Relaxed structures from a DFT study of a C dangling bond (backed by three Si) near the interface of SiO2 on the polar faces of 4H-SiC (model 4)

They can include metastable forms and reference structures, such as a clean host or a free molecule. Learned potentials proposed many of the starting structures, and made any amorphous part.

A periodic cell (C184H15O124Si236, charge -1), relaxed in HSE06:
559
Lattice="10.6704 11.089 0 -11.524 11.089 0 -0.2095 -0.4619 25.8273" pbc="T T T"
C -0.879 9.216 0.565
C -1.31 20.3 0.569
C 0.761 3.331 0.73
C -2.214 4.125 0.663
C -3.916 9.966 0.68
C 7.173 9.961 0.682
C -9.88 11.482 0.735
C 1.215 11.483 0.733
C 9.31 12.213 0.737
C -4.809 13.008 0.702
C 6.282 13.008 0.705
C 0.333 14.417 0.732
C -2.639 15.212 0.657
C 2.945 5.535 0.8
C -0.043 6.285 0.784
C -3.049 7.034 0.812
C -6.022 7.739 0.849
C 5.069 7.736 0.848
C -8.912 8.563 0.781
C 2.183 8.564 0.782
C -6.915 10.665 0.762
C 4.179 10.666 0.767
C -1.774 12.222 0.755
C -5.603 15.803 0.824
C 5.496 15.805 0.825
C 2.52 16.622 0.8
C -0.467 17.37 0.785
C -3.478 18.118 0.812
C -7.752 13.663 0.853
C 3.341 13.664 0.852
Si -2.163 10.528 1.224
Si 1.68 6.794 1.326
Si -1.326 7.536 1.325
Si 0.798 9.753 1.323
Si 8.917 10.457 1.266
Si -5.195 11.245 1.262
Si 5.887 11.239 1.269
Si -0.135 12.683 1.338
Si -3.022 13.418 1.275
Si 8.022 13.465 1.312
Si 1.254 17.877 1.326
Si -1.754 18.605 1.327
Si 0.378 20.833 1.329
Si 0.35 1.609 1.363
Si 2.482 3.817 1.374
Si -0.504 4.576 1.358
Si -3.471 5.31 1.393
Si 4.647 6.003 1.381
Si 6.771 8.238 1.397
Si -4.318 8.253 1.4
Si -8.171 11.93 1.394
Si 2.909 11.931 1.394
Si 2.04 14.902 1.371
Si -0.932 15.65 1.353
Si -3.892 16.383 1.389
Si 4.219 17.097 1.379
Si -7.252 8.973 1.534
Si 3.839 8.972 1.535
Si -6.066 14.141 1.535
Si 5.014 14.147 1.535
C 0.365 1.6 3.25
C 1.665 6.793 3.238
C -1.33 7.525 3.233
C 0.795 9.727 3.23
C -2.189 10.447 3.191
C 8.913 10.461 3.191
C -5.169 11.219 3.205
C 5.927 11.218 3.207
C 8.045 13.44 3.224
C -3.064 13.452 3.225
C -0.921 15.646 3.25
C 1.238 17.881 3.237
C -1.758 18.614 3.233
C 0.369 20.815 3.23
C 2.491 3.814 3.271
C -0.493 4.559 3.25
C -3.471 5.295 3.28
C 4.657 6.018 3.281
C -4.32 8.257 3.283
C 6.778 8.259 3.28
C -8.167 11.935 3.282
C 2.932 11.936 3.283
C -0.044 12.693 3.255
C 2.066 14.905 3.271
C -3.899 16.385 3.278
C 4.231 17.107 3.28
C -7.286 8.988 3.366
C 3.811 8.987 3.368
C -6.046 14.15 3.368
C 5.052 14.15 3.367
Si -1.772 12.194 3.809
Si 9.324 12.193 3.847
Si 0.784 3.326 3.878
Si -2.192 4.064 3.882
Si 2.934 5.544 3.874
Si -0.052 6.295 3.856
Si -3.032 7.029 3.881
Si -6.007 7.744 3.923
Si 5.087 7.743 3.924
Si 2.073 8.504 3.893
Si -0.92 9.246 3.854
Si -3.883 9.988 3.852
Si 7.204 9.986 3.855
Si -6.858 10.729 3.901
Si 4.23 10.729 3.903
Si -9.879 11.451 3.875
Si 1.212 11.459 3.874
Si -4.732 12.926 3.89
Si 6.355 12.923 3.893
Si -7.761 13.663 3.919
Si 3.331 13.663 3.919
Si 0.357 14.406 3.876
Si -2.622 15.143 3.879
Si -5.595 15.886 3.92
Si 5.5 15.889 3.921
Si 2.507 16.63 3.873
Si -0.479 17.375 3.855
Si -3.461 18.112 3.88
Si 1.652 19.588 3.894
Si -1.339 20.327 3.858
C -1.77 12.192 5.737
C 9.327 12.192 5.748
C 0.788 3.321 5.763
C -2.189 4.056 5.771
C 2.933 5.543 5.761
C -0.055 6.284 5.75
C -3.039 7.021 5.771
C -6.02 7.755 5.797
C 5.078 7.754 5.797
C 2.074 8.502 5.775
C -0.911 9.243 5.753
C -3.896 9.986 5.757
C 7.204 9.985 5.755
C -6.87 10.724 5.784
C 4.227 10.724 5.785
C -9.876 11.454 5.764
C 1.223 11.452 5.767
C -4.742 12.925 5.784
C 6.356 12.926 5.782
C -7.746 13.666 5.793
C 3.351 13.666 5.793
C 0.362 14.413 5.765
C -2.615 15.147 5.772
C -5.595 15.888 5.795
C 5.502 15.889 5.795
C 2.506 16.633 5.761
C -0.482 17.373 5.75
C -3.466 18.109 5.77
C 1.647 19.592 5.775
C -1.339 20.333 5.751
Si 2.069 2.095 6.398
Si -0.913 2.824 6.399
Si 1.222 5.048 6.378
Si -1.76 5.785 6.388
Si -4.745 6.525 6.413
Si 3.36 7.267 6.395
Si 0.365 8.012 6.389
Si -2.617 8.753 6.385
Si -5.592 9.489 6.409
Si 5.503 9.487 6.409
Si -8.584 10.229 6.394
Si 2.509 10.23 6.396
Si -0.491 10.97 6.379
Si 10.609 10.967 6.385
Si -3.461 11.7 6.401
Si 7.631 11.698 6.407
Si -6.447 12.44 6.416
Si 4.646 12.441 6.416
Si 1.639 13.183 6.396
Si -1.341 13.908 6.393
Si -4.313 14.649 6.411
Si 6.781 14.652 6.413
Si -7.309 15.396 6.394
Si 3.785 15.396 6.394
Si 0.795 16.135 6.378
Si -2.187 16.869 6.388
Si -5.172 17.611 6.413
Si 2.935 18.355 6.395
Si -0.061 19.097 6.388
Si -3.045 19.838 6.386
C -0.057 -0.115 8.28
C 2.074 2.103 8.283
C -0.911 2.821 8.304
C -3.886 3.563 8.311
C 1.224 5.045 8.264
C -1.765 5.78 8.28
C -4.758 6.522 8.297
C 6.339 6.522 8.297
C -7.736 7.264 8.282
C 3.361 7.264 8.282
C 0.366 8.009 8.284
C -2.621 8.748 8.281
C 8.476 8.748 8.281
C -5.595 9.487 8.31
C 5.502 9.487 8.31
C -8.584 10.23 8.286
C 2.514 10.229 8.287
C -0.484 10.974 8.278
C -3.467 11.699 8.304
C 7.63 11.699 8.306
C -6.448 12.435 8.311
C 4.65 12.435 8.311
C 1.648 13.192 8.283
C -1.338 13.909 8.303
C -4.313 14.652 8.311
C -7.305 15.39 8.273
C 3.792 15.391 8.273
C 0.798 16.135 8.264
C -2.192 16.87 8.281
C -0.061 19.098 8.283
Si -1.342 1.096 8.938
Si 0.794 3.334 8.915
Si -2.178 4.06 8.933
Si -5.179 4.792 8.909
Si 2.937 5.527 8.878
Si -0.055 6.271 8.883
Si -3.052 7.017 8.889
Si -6.035 7.763 8.919
Si 5.062 7.762 8.918
Si -9.013 8.5 8.891
Si 2.083 8.5 8.892
Si -0.916 9.254 8.891
Si -3.887 9.981 8.935
Si 7.21 9.979 8.937
Si -6.88 10.711 8.938
Si 4.216 10.71 8.938
Si -9.866 11.47 8.89
Si 1.229 11.47 8.889
Si -1.768 12.185 8.936
Si -4.741 12.93 8.939
Si 6.354 12.931 8.941
Si -7.735 13.67 8.894
Si 3.361 13.671 8.894
Si 0.366 14.423 8.913
Si -2.604 15.148 8.931
Si -5.605 15.88 8.909
Si 2.509 16.616 8.878
Si -0.482 17.359 8.883
Si -3.479 18.104 8.89
Si -1.343 20.341 8.893
C 2.94 5.512 10.745
C 2.513 16.601 10.745
C -1.349 1.092 10.846
C 0.793 3.341 10.812
C -2.173 4.064 10.839
C -5.186 4.785 10.793
C -0.05 6.269 10.756
C -3.059 7.014 10.759
C -6.039 7.764 10.814
C 5.058 7.765 10.813
C -9.014 8.496 10.769
C 2.083 8.496 10.769
C -0.911 9.258 10.771
C -3.886 9.981 10.839
C 7.211 9.981 10.84
C -6.883 10.704 10.846
C 4.215 10.704 10.846
C -9.86 11.483 10.76
C 1.237 11.483 10.76
C -1.775 12.18 10.846
C -4.742 12.932 10.838
C 6.355 12.932 10.839
C -7.731 13.665 10.765
C 3.367 13.664 10.765
C 0.366 14.43 10.812
C -2.599 15.153 10.838
C -5.612 15.874 10.793
C -0.477 17.358 10.756
C -3.486 18.103 10.759
C -1.338 20.347 10.771
Si 1.669 6.749 11.346
Si -1.334 7.514 11.32
Si 1.242 17.838 11.346
Si -1.761 18.602 11.32
Si 0.369 1.607 11.406
Si 2.525 3.787 11.409
Si -3.484 5.289 11.41
Si -6.471 6.026 11.39
Si 4.626 6.026 11.389
Si -4.32 8.253 11.426
Si 6.777 8.252 11.426
Si -10.285 9.756 11.352
Si 0.811 9.757 11.351
Si -8.156 11.97 11.429
Si 2.941 11.97 11.429
Si -0.059 12.696 11.406
Si -6.053 14.147 11.44
Si 5.044 14.148 11.44
Si 2.098 14.876 11.409
Si -3.91 16.377 11.41
Si -2.611 2.346 11.487
Si -0.468 4.584 11.492
Si -7.336 8.976 11.479
Si 3.761 8.976 11.479
Si -2.182 10.447 11.515
Si 8.915 10.446 11.516
Si -5.17 11.209 11.478
Si 5.927 11.209 11.478
Si -3.038 13.434 11.487
Si -0.895 15.673 11.491
C -1.342 7.511 13.136
C -1.769 18.6 13.136
C 1.705 6.694 13.187
C -10.244 9.806 13.192
C 0.853 9.806 13.192
C 1.278 17.783 13.186
C 0.353 1.613 13.263
C 2.643 3.661 13.31
C -3.523 5.275 13.292
C -6.492 6.029 13.26
C 4.605 6.029 13.259
C -4.315 8.244 13.317
C 6.782 8.244 13.317
C -8.117 12.128 13.346
C 2.98 12.127 13.347
C -0.074 12.702 13.263
C 2.217 14.75 13.311
C -3.95 16.364 13.292
C -2.629 2.359 13.41
C -5.173 11.211 13.378
C 5.925 11.211 13.378
C -3.056 13.448 13.41
C -6.214 14.099 13.356
C 4.883 14.099 13.357
C -0.439 4.611 13.495
C -7.361 8.975 13.453
C 3.736 8.975 13.453
C -2.174 10.412 13.543
C 8.924 10.412 13.543
C -0.865 15.7 13.495
Si -2.992 7.015 13.811
C -7.742 13.665 13.77
C 3.355 13.664 13.771
Si -3.419 18.103 13.811
Si -5.278 4.774 13.882
Si 2.938 5.457 13.865
Si 0.008 6.481 13.921
Si -6.006 7.707 13.92
Si 5.091 7.707 13.92
Si 1.905 8.426 13.913
Si -0.741 9.105 13.927
Si -9.851 11.514 13.859
Si 1.246 11.514 13.859
Si -5.705 15.863 13.882
Si 2.511 16.546 13.865
Si -0.418 17.57 13.921
Si 1.479 19.514 13.913
Si -1.167 20.194 13.927
Si -1.313 1.107 13.994
Si 0.867 3.284 13.953
Si -2.225 4.116 14.012
Si -6.907 10.756 13.964
Si 4.19 10.756 13.965
Si -1.74 12.196 13.993
Si -4.791 12.951 14.002
Si 6.307 12.951 14.002
Si 0.44 14.373 13.954
Si -2.652 15.204 14.012
Si -3.961 9.937 14.06
Si 7.137 9.936 14.059
H -7.76 13.679 14.862
H 3.337 13.679 14.862
C 0.388 8.015 15.133
C -0.038 19.103 15.133
O -2.655 6.978 15.422
O -3.082 18.067 15.422
O -5.442 4.895 15.511
O 2.814 5.428 15.497
O -5.731 7.496 15.535
O 5.366 7.497 15.535
O -10.025 11.536 15.506
O 1.072 11.536 15.506
O -5.868 15.985 15.51
O 2.386 16.518 15.497
O -1.038 1.209 15.625
O 0.886 3.016 15.597
O -2.482 4.355 15.636
O -6.858 10.67 15.607
O 4.242 10.668 15.607
O -1.465 12.298 15.625
O -4.602 13.008 15.632
O 6.496 13.008 15.633
O 0.46 14.105 15.597
O -2.908 15.444 15.636
O -4.35 9.856 15.685
O 6.75 9.855 15.684
Si 0.471 1.537 16.163
H 0.393 8.072 16.213
Si 0.043 12.625 16.164
H -0.033 19.16 16.213
Si -2.639 5.748 16.478
Si -5.491 6.199 16.489
Si 5.607 6.2 16.489
Si -3.065 16.836 16.478
Si -5.665 10.207 16.608
Si 5.435 10.205 16.608
Si 2.895 5.489 17.105
Si 2.467 16.578 17.105
Si -4.811 12.931 17.229
Si 6.287 12.929 17.229
O -4.055 6.021 17.275
O -4.482 17.11 17.275
O -1.318 5.746 17.397
O -1.744 16.836 17.396
O 1.44 6.09 17.521
O -6.796 6.258 17.454
O 4.302 6.259 17.453
O 1.014 17.179 17.523
O -5.287 11.44 17.566
O 5.815 11.437 17.566
O -6.013 13.945 17.567
O 5.083 13.94 17.568
O 0.565 1.454 17.751
O -6.256 9.199 17.755
O 4.847 9.197 17.756
O 0.136 12.542 17.751
O 3.195 4.108 17.892
O 2.768 15.195 17.889
Si -0.024 6.21 18.227
O -3.526 13.108 18.21
O 7.572 13.106 18.211
Si -0.451 17.297 18.229
O -0.345 7.766 18.558
Si -7.058 14.518 18.648
Si 4.037 14.516 18.646
O -0.774 18.853 18.561
O -0.597 10.38 19.125
O -1.02 21.469 19.125
Si 0.238 0.872 19.216
Si -0.193 11.961 19.218
Si -6.527 9.611 19.314
Si 4.566 9.614 19.312
O 0.044 5.246 19.544
O -7.59 10.82 19.488
O 3.503 10.823 19.476
O -7.777 13.369 19.476
O 3.318 13.372 19.48
O -0.384 16.333 19.546
Si -0.026 8.95 19.611
Si -0.45 20.038 19.611
O -6.13 15.397 19.665
O 4.969 15.395 19.662
O -0.994 1.759 19.798
O -9.522 8.997 19.757
O 1.574 9.003 19.754
O -1.424 12.849 19.797
Si -3.042 13.047 19.773
Si 8.058 13.045 19.772
O -5.14 9.964 20.001
O 5.949 9.975 20.008
O -9.94 12.031 20.113
O 1.155 12.032 20.112
O 2.24 6.465 20.231
O -7.084 8.352 20.176
O 4.011 8.358 20.178
Si -8.321 12.064 20.202
Si 2.773 12.063 20.199
O 1.814 17.546 20.235
O -3.185 3.364 20.379
O -3.611 14.457 20.376
Si -8.579 8.01 20.622
Si 2.515 8.017 20.622
O -3.599 11.841 20.715
O 7.506 11.84 20.72
Si 1.072 5.459 20.759
Si -5.085 14.98 20.849
Si 6.01 14.978 20.847
Si 0.642 16.543 20.763
O -2.843 9.289 20.957
O 8.245 9.281 20.952
O -0.536 8.487 21.073
Si -4.049 10.336 21.093
Si 7.047 10.337 21.092
O -0.964 19.583 21.076
O 1.785 4.158 21.409
O 1.344 15.241 21.418
O -5.727 13.696 21.581
O 5.368 13.7 21.589
O -2.528 6.763 21.737
O -2.956 17.849 21.74
Si -1.945 8.27 21.814
O -7.885 12.198 21.766
O 3.216 12.189 21.762
Si -2.376 19.355 21.808
O -4.544 5.145 21.852
O -4.972 16.236 21.855
O 0.378 6.185 22.024
O -0.054 17.28 22.023
O -8.96 8.2 22.198
O 2.134 8.204 22.198
Si -6.95 13.274 22.524
Si 4.139 13.271 22.523
O -4.578 10.059 22.601
O 6.531 10.065 22.608
Si -3.617 6.111 22.749
Si -4.041 17.195 22.758
Si 2.432 4.373 22.9
O -7.733 14.631 22.928
O 3.35 14.621 22.933
Si 1.986 15.447 22.915
Si 1.369 7.026 23.026
Si 0.945 18.109 23.024
O 2.585 5.951 23.3
O 2.151 17.03 23.303
O -4.483 7.374 23.364
O 6.623 7.38 23.375
O -1.899 8.569 23.413
O -2.327 19.663 23.41
Si -4.873 8.939 23.743
Si 6.231 8.943 23.747
O -2.881 5.175 23.893
O -6.325 12.666 23.892
O 4.776 12.666 23.891
O -3.304 16.27 23.901
O -6.48 9.03 23.961
O 4.629 9.037 23.976
O 0.962 1.423 24.137
O -0.976 3.279 24.115
O 1.487 3.9 24.092
O 0.02 10.037 24.068
O 0.562 12.516 24.118
O 7.228 13.643 24.075
O -3.887 13.667 24.051
O -1.402 14.38 24.093
O 1.046 14.985 24.109
O -0.442 21.147 24.098
O 0.325 7.46 24.177
O -8.561 10.749 24.172
O 2.542 10.756 24.18
O -0.098 18.558 24.175
Si -0.716 8.69 24.532
Si -1.147 19.769 24.529
Si -2.45 3.744 24.597
Si -2.872 14.822 24.596
Si 0.467 2.848 24.712
Si -10.057 11.094 24.709
Si 1.031 11.097 24.709
Si 0.02 13.914 24.716
Si -7.638 9.627 24.904
Si 3.455 9.632 24.907
Si -5.248 13.375 24.883
Si 5.842 13.378 24.882
O -4.091 9.419 25.067
O 7.027 9.45 25.067
O -8.653 8.337 25.236
O 2.45 8.334 25.238
O -5.791 14.927 25.253
O 5.321 14.932 25.25
H 2.77 5.082 25.537
H -0.251 5.815 25.517
H -3.299 6.571 25.55
H 9.111 11.766 25.466
H 2.337 16.168 25.538
H -0.678 16.892 25.518
H -3.722 17.647 25.549
H -6.292 7.288 25.585
H 4.796 7.284 25.584
H -7.89 13.211 25.588
H 3.196 13.21 25.587
